Relaxed structures from a DFT study of an O vacancy near the interface of amorphous HfO2 on amorphous InGa3Zn2O8

They can include metastable forms and reference structures, such as a clean host or a free molecule. Learned potentials proposed many of the starting structures, and made any amorphous part.

A periodic cell (Ga30Hf40In10O159Zn20), relaxed in r2SCAN:
259
Lattice="11 0 0 0 11 0 0 0 25.96" pbc="T T T"
O 6.276 8.39 0.016
Ga 0.856 4.836 0.207
O 0.628 1.33 0.384
Ga 1.806 9.355 0.559
O 4.511 5.732 0.738
O 4.268 10.981 0.663
O 0.489 8.085 0.842
O 3.439 8.448 0.917
Zn 4.77 1.877 0.991
O 10.271 5.833 0.955
In 9.731 2.435 1.096
O 7.704 9.952 1.323
Zn 7.289 0.846 1.713
O 1.829 5.517 1.68
O 7.174 5.859 1.72
Zn 7.075 7.967 1.793
In 9.795 9.796 1.827
O 1.052 10.371 1.946
Ga 1.406 1.298 2.132
O 6.221 2.611 2.143
Zn 5.714 4.562 2.092
Ga 4.498 9.767 2.094
O 3.161 2.025 2.179
Ga 0.505 6.779 2.274
O 0.596 3.045 2.372
O 9.02 7.772 2.352
O 9.353 0.847 2.459
Ga 8.888 5.607 2.544
In 3.468 6.76 2.471
O 8.888 3.72 2.554
Zn 2.638 3.838 2.703
O 5.233 8.073 2.862
O 5.774 0.049 2.964
O 1.711 7.859 3.159
O 4.245 4.892 3.378
O 3.356 10.168 3.488
Zn 7.553 2.851 3.633
O 10.588 5.8 3.563
Zn 4.067 1.014 3.711
Ga 1.517 9.668 3.735
Ga 0.17 4.075 3.883
O 10.306 9.638 3.989
O 1.178 0.762 4.064
O 8.178 6.036 4.314
Ga 6.75 10.644 4.449
In 10.087 0.79 4.498
In 9.062 7.942 4.506
O 1.901 4.275 4.562
Ga 5.455 7.863 4.716
O 7.102 8.882 4.7
O 8.011 0.995 4.889
O 3.479 6.892 4.863
O 10.244 2.95 5.007
O 6.614 3.538 5.12
O 3.68 2.015 5.246
Ga 3.474 5.042 5.169
Ga 7.227 5.168 5.583
O 1.633 9.33 5.594
O 5.891 6.407 5.719
O 5.85 0.276 5.926
In 1.905 1.278 6.007
Ga 2.756 8.018 6.11
Zn 5.056 2.908 6.192
O 4.574 8.691 6.327
O 9.745 7.915 6.467
O 10.815 0.357 6.559
Ga 7.434 1.159 6.714
Zn 0.015 9.35 6.665
Ga 10.438 3.411 6.77
O 4.071 4.537 6.855
O 10.595 5.175 7.147
Ga 4.744 10.394 7.071
O 1.06 2.687 7.304
O 7.983 5.14 7.296
O 3.058 0.071 7.378
Zn 5.635 7.21 7.413
O 9.076 2.358 7.549
O 6.311 2.335 7.591
Ga 9.161 6.576 7.592
O 2.065 7.372 7.682
O 8.304 10.789 7.682
Ga 9.888 0.686 8.193
Zn 0.979 5.793 8.229
O 7.402 7.612 8.167
O 0.503 9.758 8.598
O 5.787 10.406 8.565
In 7.704 3.582 8.749
Ga 7.466 9.411 8.713
Ga 4.236 4.671 8.795
O 4.571 6.659 8.916
Ga 2.24 10.369 8.879
Zn 1.804 2.645 8.995
Zn 5.488 1.54 9.186
O 3.793 2.873 9.154
O 10.253 6.74 9.189
Ga 2.869 7.392 9.414
O 3.484 9.177 9.529
O 6.037 4.641 9.589
O 2.399 5.468 9.591
Ga 10.804 8.558 9.845
O 9.071 9.162 9.814
O 1.932 0.777 9.978
O 9.892 1.042 10.01
O 7.219 2.015 10.127
In 6.395 6.656 10.188
O 6.465 8.836 10.399
O 8.868 4.116 10.582
O 1.368 7.834 10.599
Ga 4.896 9.887 10.605
O 1.233 3.184 10.749
Ga 9.553 5.864 10.736
O 4.825 0.709 10.761
Ga 8.165 0.587 10.98
Zn 0.409 0.368 11.072
In 3.298 2.013 11.21
O 8.21 6.94 11.23
Ga 1.919 4.863 11.415
Ga 8.085 9.002 11.448
Zn 7.214 3.217 11.681
O 3.609 4.054 11.697
O 0.015 5.326 11.693
In 10.374 3.157 11.903
O 5.225 6.68 11.924
O 0.028 9.591 11.878
O 4.545 9.397 12.337
Ga 4.843 5.049 12.534
Ga 1.093 8.066 12.491
O 7.927 1.575 12.626
O 10.917 1.325 12.761
O 2.104 6.342 12.812
O 2.796 0.951 12.93
O 6.295 4.058 13.061
Zn 5.792 8.153 13.141
O 7.652 8.721 13.208
O 1.296 3.702 13.345
O 10.567 7.385 13.414
Zn 10.3 10.492 13.443
Zn 3.458 10.22 13.585
O 9.691 4.119 13.775
Hf 0.242 5.487 13.872
O 2.098 8.629 14.035
Hf 1.516 1.908 14.104
Hf 7.315 0.909 14.399
O 4.294 5.249 14.36
Zn 8.93 7.801 14.364
Hf 3.192 6.951 14.677
O 8.903 10.724 14.784
O 5.622 2.061 14.871
O 4.977 7.931 14.91
O 0.527 10.831 15.025
Hf 5.696 4.058 15.116
O 1.681 5.686 15.35
O 6.022 10.598 15.35
O 8.412 2.175 15.49
O 2.955 2.388 15.536
O 3.266 10.543 15.492
O 7.298 5.1 15.641
O 10.12 5.911 15.615
O 0.343 2.227 15.755
Hf 9.117 4.15 15.808
O 8.001 7.99 16.026
Hf 1.552 9.47 16.139
Hf 9.95 0.857 16.155
Hf 4.492 0.952 16.199
Hf 6.157 8.834 16.428
O 2.732 7.702 16.578
O 0.002 8.096 16.686
O 5.377 3.985 17.098
O 10.944 4.106 17.096
Hf 0.688 6.188 17.067
Hf 1.786 2.982 17.17
O 5.487 7.169 17.545
O 10.156 10.371 17.51
O 5.922 1.2 17.639
O 8.425 4.251 17.729
Hf 9.144 8.486 17.708
Hf 6.828 5.59 17.85
O 9.491 1.798 17.937
O 3.471 1.878 17.928
O 4.926 9.703 17.931
O 7.489 9.674 17.902
O 2.15 10.123 17.873
O 2.181 4.825 18.009
Hf 3.675 8.069 18.434
O 1.016 1.757 18.565
O 8.243 6.85 18.63
Hf 5.26 2.825 18.84
Hf 10.031 3.626 18.917
O 10.746 5.768 18.91
O 1.654 7.511 18.974
Hf 6.392 10.921 19.223
Hf 10.056 0.384 19.288
Hf 2.652 0.487 19.347
O 6.086 4.742 19.485
O 10.13 8.448 19.53
O 3.835 6.445 19.677
O 6.904 2.08 19.817
Hf 1.769 5.613 19.916
O 4.611 0.921 20.009
O 3.233 9.409 20.091
O 8.334 10.791 20.129
O 0.774 10.769 20.198
O 0.716 3.893 20.317
O 8.839 4.527 20.273
Hf 9.458 6.505 20.436
O 9.847 2.062 20.487
O 4.16 3.436 20.452
Hf 0.964 8.755 20.513
O 6.116 9.733 20.939
O 2.341 1.605 21.146
Hf 4.724 5.316 21.206
Hf 7.59 3.258 21.295
O 0.398 6.789 21.265
O 8.03 7.676 21.301
Hf 0.539 2.298 21.549
O 2.639 5.581 21.747
Hf 8.081 9.617 21.815
Hf 4.35 9.035 21.873
O 10.244 9.463 21.93
Hf 4.19 2.003 22.018
O 6.623 4.894 22.017
O 5.279 7.173 22.026
O 2.272 8.425 22.155
O 6.207 2.135 22.511
O 9.139 5.724 22.47
O 4.203 10.954 22.525
O 8.684 2.821 22.946
O 4.224 3.971 22.918
Hf 7.234 6.668 22.95
O 0.46 3.485 23.137
Hf 1.619 6.749 23.085
O 0.411 0.932 23.241
O 7.195 8.693 23.499
O 8.651 10.76 23.488
Hf 10.643 10.144 23.738
Hf 9.636 4.388 23.884
O 3.155 1.709 24.024
O 0.313 8.194 23.964
O 4.271 8.916 24.019
Hf 7.094 2.194 24.409
O 3.095 6.356 24.409
O 0.307 5.785 24.524
O 5.79 5.96 24.475
Hf 3.909 10.853 24.563
O 6.057 0.304 24.691
Hf 1.256 2.177 24.672
O 8.473 6.555 24.737
Hf 4.132 4.476 24.806
O 1.911 10.281 24.953
O 8.015 3.922 25.073
Hf 7.486 9.954 25.156
O 5.413 2.994 25.407
Hf 10.182 7.35 25.399
Hf 4.628 7.45 25.363
O 10.659 3.492 25.529
O 2.32 3.816 25.486
O 9.586 9.406 25.497
Zn 7.191 5.478 25.823
O 8.201 1.27 25.884

A periodic cell (Ga30Hf40In10O159Zn20, charge +2), relaxed in r2SCAN:
259
Lattice="11 0 0 0 11 0 0 0 25.96" pbc="T T T"
Ga 0.894 4.755 0.271
O 0.671 1.29 0.351
Ga 1.864 9.305 0.567
O 4.567 5.681 0.738
O 4.334 10.977 0.678
O 0.588 8.004 0.824
O 3.526 8.431 0.902
Zn 4.818 1.874 1.017
O 10.317 5.78 0.982
In 9.711 2.449 1.067
O 7.709 9.929 1.325
Zn 7.31 0.826 1.731
O 1.891 5.504 1.707
O 7.23 5.857 1.714
Zn 7.121 7.957 1.797
In 9.817 9.813 1.81
O 1.089 10.353 1.931
Ga 1.438 1.314 2.083
Zn 5.749 4.584 2.095
Ga 4.552 9.786 2.118
O 3.197 2.042 2.18
O 6.25 2.646 2.182
O 0.628 3.085 2.299
Ga 0.564 6.775 2.291
O 9.077 7.775 2.34
O 9.362 0.866 2.436
In 3.52 6.79 2.444
O 8.943 3.734 2.59
Ga 8.929 5.628 2.568
Zn 2.709 3.853 2.717
O 5.287 8.098 2.866
O 5.808 0.087 3.008
O 1.769 7.872 3.164
O 4.284 4.963 3.412
O 3.39 10.19 3.502
O 10.626 5.832 3.586
Zn 4.088 1.042 3.719
Zn 7.564 2.923 3.666
Ga 1.543 9.691 3.714
Ga 0.193 4.092 3.817
O 1.193 0.844 4.012
O 10.321 9.689 3.966
O 8.199 6.099 4.332
In 10.097 0.853 4.448
In 9.066 8.016 4.488
Ga 6.775 10.739 4.52
O 1.921 4.285 4.569
Ga 5.479 7.945 4.724
O 7.116 8.973 4.739
O 8.032 1.104 4.902
O 3.543 7.002 4.907
O 10.298 3.037 5.021
O 3.735 2.093 5.24
O 6.704 3.628 5.217
Ga 3.456 5.148 5.154
O 1.622 9.395 5.571
Ga 7.26 5.296 5.654
O 5.944 6.556 5.804
In 1.88 1.506 5.919
O 5.891 0.424 5.995
Ga 2.811 8.165 6.107
Zn 5.065 3.058 6.187
O 4.601 8.871 6.36
O 10.828 0.434 6.474
O 9.709 8.054 6.464
Ga 7.444 1.411 6.719
Zn 0.028 9.431 6.656
Ga 10.397 3.614 6.761
O 4.019 4.652 6.854
Ga 4.7 10.594 7.08
O 2.984 0.217 7.321
O 0.991 2.816 7.289
O 10.541 5.353 7.315
O 7.935 5.392 7.408
Zn 5.692 7.463 7.439
O 9.011 2.532 7.466
O 6.286 2.528 7.663
Ga 9.124 6.814 7.665
O 2.076 7.59 7.698
O 8.246 10.986 7.747
Ga 9.908 0.871 8.017
Zn 1.076 5.97 8.102
O 7.377 7.945 8.343
O 0.427 9.895 8.631
O 5.632 10.711 8.691
Ga 4.205 4.829 8.761
Ga 2.172 10.53 8.822
In 7.679 3.742 8.854
O 4.551 6.878 8.903
Ga 7.324 9.759 8.858
Zn 1.773 2.776 8.957
Zn 5.353 1.75 9.165
O 3.743 3.037 9.178
O 10.093 7.26 9.282
Ga 2.86 7.608 9.437
O 2.406 5.65 9.537
O 5.951 4.793 9.587
O 3.427 9.415 9.606
O 10.173 1.227 9.763
O 2.006 0.944 9.944
Ga 10.806 8.881 10.039
O 7.422 2.037 10.162
O 9.099 4.397 10.245
In 6.3 6.796 10.166
O 8.782 9.906 10.321
O 6.301 9.072 10.518
O 1.192 3.371 10.71
Ga 9.554 6.109 10.674
O 1.385 7.974 10.653
Ga 4.776 10.188 10.715
Ga 8.701 0.855 10.893
O 4.826 1.087 10.963
Zn 0.578 0.601 11.167
In 3.1 2.247 11.3
Ga 1.864 5.109 11.317
O 8.124 7.09 11.254
Ga 7.83 8.908 11.598
O 3.477 4.241 11.734
O 0.009 5.583 11.65
Zn 6.347 2.187 11.801
In 10.294 3.404 11.755
O 0.044 9.711 11.85
O 5.236 6.749 11.971
O 7.407 0.551 12.306
O 10.066 1.321 12.298
Ga 4.88 5.073 12.505
O 4.413 9.723 12.457
Ga 1.067 8.119 12.555
O 2.148 1.012 12.796
O 2.053 6.435 12.832
O 6.042 3.692 12.886
Zn 5.492 8.285 13.191
O 0.974 3.674 13.325
O 7.373 8.954 13.338
Zn 10.291 10.593 13.42
O 9.405 4.364 13.485
O 10.462 7.519 13.49
Zn 3.131 10.402 13.652
Hf 0.135 5.555 13.851
O 2.022 8.692 14.106
Hf 7.089 0.318 14.26
Hf 1.254 2.006 14.349
O 4.299 5.201 14.333
Zn 8.862 8.088 14.445
O 5.38 1.664 14.527
Hf 3.152 6.933 14.704
O 8.883 10.364 14.784
O 0.448 0.045 15.012
Hf 5.491 3.71 14.955
O 4.93 7.87 14.967
O 10.473 2.393 15.239
O 8.015 1.814 15.277
O 1.663 5.65 15.263
Hf 8.966 3.864 15.433
O 5.87 10.359 15.501
O 7.058 4.73 15.569
O 10.156 5.536 15.639
O 3.079 10.679 15.572
O 2.567 2.446 15.698
Hf 9.687 0.766 16.086
O 7.977 7.683 16.103
Hf 4.548 0.906 16.254
Hf 1.43 9.488 16.271
O 2.663 7.68 16.589
O 10.98 7.905 16.628
Hf 6.167 8.621 16.562
O 4.933 3.142 16.762
Hf 0.735 5.997 17.031
O 0.325 3.819 17.155
O 8.667 4.185 17.434
O 10.405 10.261 17.39
O 5.479 6.939 17.489
Hf 2.087 3.01 17.584
Hf 7.077 5.556 17.616
O 6.007 0.941 17.669
Hf 9.255 8.374 17.724
O 7.632 9.609 17.826
O 9.439 1.642 17.882
O 3.522 1.563 18.041
O 2.386 4.968 18.041
O 2.236 9.912 17.973
O 5.056 9.44 18.129
Hf 3.66 7.941 18.471
O 1.028 1.559 18.582
O 8.32 6.759 18.628
Hf 5.385 2.612 18.8
Hf 10.1 3.479 18.776
O 6.195 4.475 18.924
O 10.796 5.654 18.857
O 1.682 7.463 19.074
Hf 10.205 0.279 19.224
Hf 6.523 10.765 19.288
Hf 2.751 0.28 19.465
O 10.183 8.379 19.524
O 7.031 1.924 19.823
O 3.884 6.373 19.775
Hf 1.792 5.582 19.964
O 4.738 0.801 20.084
O 0.872 3.747 20.139
O 8.872 4.391 20.107
O 8.482 10.648 20.116
O 3.301 9.308 20.171
O 0.839 10.671 20.279
O 9.926 1.967 20.431
O 4.349 3.37 20.419
Hf 9.493 6.347 20.407
Hf 0.985 8.664 20.615
O 6.229 9.633 21.019
O 2.437 1.563 21.129
Hf 7.714 3.137 21.277
Hf 4.685 5.233 21.298
O 0.406 6.669 21.294
O 8.124 7.569 21.288
Hf 0.611 2.225 21.508
O 6.66 4.816 21.798
O 2.632 5.445 21.8
Hf 8.208 9.509 21.837
Hf 4.431 8.949 21.917
Hf 4.291 1.914 22.012
O 10.347 9.342 21.982
O 5.336 7.078 22.084
O 2.329 8.304 22.204
O 9.138 5.518 22.364
O 6.287 2.077 22.505
O 4.244 10.879 22.539
O 4.28 3.894 22.933
Hf 7.289 6.557 22.902
O 8.738 2.737 22.974
O 0.502 3.433 23.079
Hf 1.655 6.649 23.146
O 0.487 0.867 23.208
O 7.331 8.565 23.511
O 8.744 10.673 23.503
Hf 10.74 10.082 23.781
Hf 9.673 4.338 23.902
O 3.215 1.655 24.032
O 0.37 8.116 24.007
O 4.344 8.862 24.043
Hf 7.146 2.119 24.413
O 3.175 6.285 24.41
O 5.873 5.856 24.463
Hf 1.305 2.138 24.642
O 0.352 5.709 24.557
Hf 3.959 10.805 24.579
O 6.115 0.224 24.665
O 8.597 6.366 24.652
Hf 4.183 4.4 24.832
O 1.954 10.219 24.949
O 8.084 3.82 25.129
Hf 7.546 9.889 25.151
O 5.47 2.925 25.411
Hf 10.226 7.281 25.428
Hf 4.718 7.38 25.353
O 10.714 3.434 25.51
O 2.364 3.765 25.504
O 9.648 9.344 25.538
Zn 7.271 5.413 25.826
O 8.233 1.197 25.894
O 6.383 8.29 25.945

A periodic cell (Ga30Hf40In10O159Zn20), relaxed in r2SCAN:
259
Lattice="11 0 0 0 11 0 0 0 25.96" pbc="T T T"
O 6.316 8.358 0.004
Ga 0.875 4.806 0.236
O 0.618 1.299 0.366
Ga 1.821 9.313 0.554
O 4.51 5.713 0.746
O 4.278 10.982 0.66
O 0.615 7.951 0.773
O 3.473 8.446 0.914
Zn 4.753 1.881 0.995
O 10.267 5.788 0.965
In 9.685 2.456 1.073
O 7.675 9.951 1.341
Zn 7.258 0.848 1.719
O 1.835 5.498 1.709
O 7.177 5.867 1.694
Zn 7.093 7.959 1.789
In 9.777 9.843 1.811
O 1.02 10.34 1.907
Ga 1.379 1.309 2.107
O 6.206 2.623 2.133
Zn 5.71 4.579 2.105
Ga 4.507 9.777 2.094
O 3.141 2.031 2.168
O 0.567 3.059 2.349
Ga 0.494 6.765 2.281
O 9.082 7.796 2.283
O 9.322 0.878 2.442
Ga 8.886 5.597 2.519
In 3.453 6.786 2.464
O 8.858 3.717 2.556
Zn 2.645 3.841 2.708
O 5.241 8.09 2.846
O 5.745 0.075 2.988
O 1.677 7.867 3.164
O 4.235 4.935 3.385
O 3.327 10.167 3.458
Zn 7.525 2.847 3.638
O 10.56 5.801 3.57
Zn 4.013 1.01 3.709
Ga 1.478 9.686 3.705
Ga 0.162 4.08 3.879
O 1.158 0.794 4.016
O 10.295 9.681 3.956
O 8.109 6.125 4.218
In 9.057 7.988 4.445
In 10.062 0.838 4.467
O 1.893 4.29 4.549
Ga 6.726 10.691 4.477
Ga 5.455 7.926 4.698
O 7.1 8.931 4.673
O 3.471 6.971 4.844
O 7.979 1.053 4.87
O 10.234 2.983 5.017
O 6.542 3.619 5.059
Ga 3.434 5.123 5.145
O 3.651 2.008 5.252
Ga 7.18 5.248 5.494
O 1.632 9.412 5.565
O 5.856 6.483 5.72
O 5.864 0.306 5.984
In 1.851 1.318 5.991
Ga 2.778 8.124 6.079
Zn 5.008 2.981 6.15
O 4.583 8.782 6.325
O 9.707 7.986 6.404
O 10.798 0.347 6.474
Ga 7.447 1.235 6.721
Zn 0.031 9.344 6.652
Ga 10.344 3.493 6.794
O 3.998 4.601 6.822
O 10.613 5.28 7.028
Ga 4.726 10.465 7.12
O 7.978 5.248 7.155
O 0.935 2.673 7.319
O 3.029 0.134 7.386
Zn 5.651 7.309 7.404
O 8.991 2.337 7.455
O 6.274 2.417 7.545
Ga 9.187 6.622 7.521
O 2.049 7.53 7.649
O 8.262 10.796 7.686
Ga 9.887 0.692 8.077
Zn 0.956 5.945 8.131
O 7.382 7.714 8.228
O 0.465 9.848 8.585
In 7.607 3.743 8.667
Ga 4.115 4.756 8.743
O 5.726 10.522 8.675
Ga 7.461 9.509 8.813
O 4.516 6.821 8.897
Ga 2.198 10.469 8.891
Zn 1.67 2.75 8.998
Zn 5.42 1.664 9.106
O 3.712 2.925 9.085
O 10.293 7.013 9.077
O 5.905 4.745 9.41
Ga 2.834 7.532 9.383
O 2.348 5.56 9.493
O 9.319 4.293 9.634
O 3.462 9.323 9.589
O 9.974 0.954 9.869
Ga 10.787 8.743 9.922
O 1.938 0.863 10.014
O 7.164 2.228 10.139
In 6.316 6.671 10.117
O 9.001 9.34 10.059
Ga 9.664 5.837 10.446
O 6.487 8.92 10.471
O 1.374 7.902 10.583
Ga 4.929 10.032 10.607
O 4.882 0.927 10.834
O 1.282 3.285 10.793
Ga 8.69 1.75 11.032
Zn 0.418 0.518 11.134
In 3.215 2.219 11.15
O 8.214 6.742 11.093
Ga 1.89 5.035 11.361
Ga 8.099 8.575 11.462
O 3.61 4.27 11.572
O 10.966 5.431 11.674
O 0.073 9.647 11.819
Zn 6.134 2.104 11.876
O 5.435 6.618 12.003
In 10.42 3.21 12.056
O 4.577 9.525 12.34
O 7.559 0.858 12.464
Ga 1.141 8.132 12.486
Ga 4.951 4.981 12.559
O 2.074 6.42 12.771
O 0.264 1.244 12.977
O 3.109 1.245 12.986
O 5.874 3.499 13.132
Zn 5.758 8.21 13.151
O 7.659 8.746 13.172
O 1.202 3.828 13.383
O 10.585 7.555 13.489
Zn 10.458 10.495 13.466
Zn 3.441 10.362 13.557
O 9.582 4.27 13.75
Hf 0.121 5.611 13.88
O 2.203 8.68 13.997
Hf 1.793 2.135 14.152
O 4.282 5.261 14.303
Hf 7.339 0.695 14.413
Zn 9.039 8.219 14.454
Hf 3.196 6.924 14.626
O 8.928 10.543 14.79
O 5.006 7.867 14.906
O 5.665 1.753 15.126
O 0.337 10.42 15.174
O 8.609 2.055 15.317
Hf 5.186 3.71 15.251
O 1.618 5.775 15.281
O 6.148 10.327 15.362
O 3.092 10.77 15.424
O 3.154 2.962 15.531
Hf 8.834 4.136 15.65
O 6.973 4.822 15.622
O 10.049 5.803 15.695
O 0.761 1.831 15.862
Hf 10.053 0.752 16.136
O 8.081 7.898 16.059
Hf 1.61 9.345 16.175
Hf 4.701 0.433 16.437
Hf 6.213 8.577 16.455
O 2.812 7.639 16.567
O 0.029 7.995 16.796
O 0.049 3.92 17.03
Hf 0.636 6.039 17.043
Hf 1.913 2.916 17.248
O 5.282 3.88 17.261
O 5.494 7.046 17.617
O 4.81 9.66 17.619
O 10.005 10.299 17.573
O 8.447 4.182 17.657
O 6.108 1.071 17.771
Hf 9.151 8.378 17.795
O 3.553 1.657 17.872
O 9.601 1.741 17.9
Hf 6.789 5.409 17.878
O 2.165 10.029 17.913
O 2.201 4.801 18.005
O 7.4 9.462 18.058
Hf 3.669 7.983 18.45
O 1.103 1.676 18.683
O 8.218 6.715 18.655
Hf 10.077 3.558 18.843
Hf 5.305 2.673 18.92
O 10.758 5.682 18.892
O 1.702 7.471 19.045
Hf 10.177 0.365 19.289
Hf 2.703 0.389 19.39
Hf 6.577 10.885 19.374
O 6.166 4.576 19.567
O 10.13 8.318 19.594
O 3.867 6.328 19.674
O 6.995 1.981 19.909
Hf 1.802 5.563 19.926
O 4.679 0.847 20.044
O 3.425 9.339 20.067
O 8.868 4.428 20.217
O 0.841 10.647 20.217
O 8.474 10.727 20.185
O 0.761 3.843 20.291
Hf 9.457 6.39 20.434
O 9.899 2.02 20.488
O 4.157 3.355 20.467
Hf 0.934 8.657 20.57
O 6.218 9.703 21.041
O 2.375 1.521 21.18
Hf 4.737 5.239 21.231
Hf 7.639 3.24 21.324
O 0.404 6.684 21.294
O 8.081 7.608 21.331
Hf 0.586 2.283 21.543
O 2.665 5.524 21.762
Hf 4.41 8.979 21.89
Hf 8.189 9.541 21.875
O 5.317 7.117 22.026
O 10.322 9.399 21.979
Hf 4.208 1.949 22.06
O 6.627 4.838 22.066
O 2.312 8.357 22.139
O 9.131 5.601 22.428
O 6.219 2.098 22.532
O 4.218 10.9 22.539
O 4.23 3.924 22.936
O 8.689 2.784 22.994
Hf 7.264 6.608 22.954
O 0.475 3.463 23.137
Hf 1.642 6.689 23.101
O 0.444 0.906 23.242
O 7.287 8.628 23.543
O 8.727 10.706 23.527
Hf 10.725 10.113 23.789
Hf 9.643 4.365 23.923
O 3.175 1.666 24.045
O 0.337 8.141 23.975
O 4.296 8.869 24.03
Hf 7.097 2.155 24.42
O 3.13 6.321 24.411
O 0.331 5.743 24.542
O 5.819 5.92 24.492
Hf 3.922 10.806 24.569
O 6.07 0.254 24.675
Hf 1.267 2.16 24.67
O 8.543 6.411 24.703
Hf 4.145 4.45 24.821
O 1.905 10.232 24.938
O 8.066 3.83 25.169
Hf 7.518 9.943 25.174
O 5.426 2.966 25.407
Hf 10.204 7.314 25.418
Hf 4.666 7.415 25.38
O 10.692 3.462 25.534
O 2.341 3.787 25.507
O 9.638 9.372 25.55
Zn 7.213 5.413 25.82
O 8.196 1.194 25.88
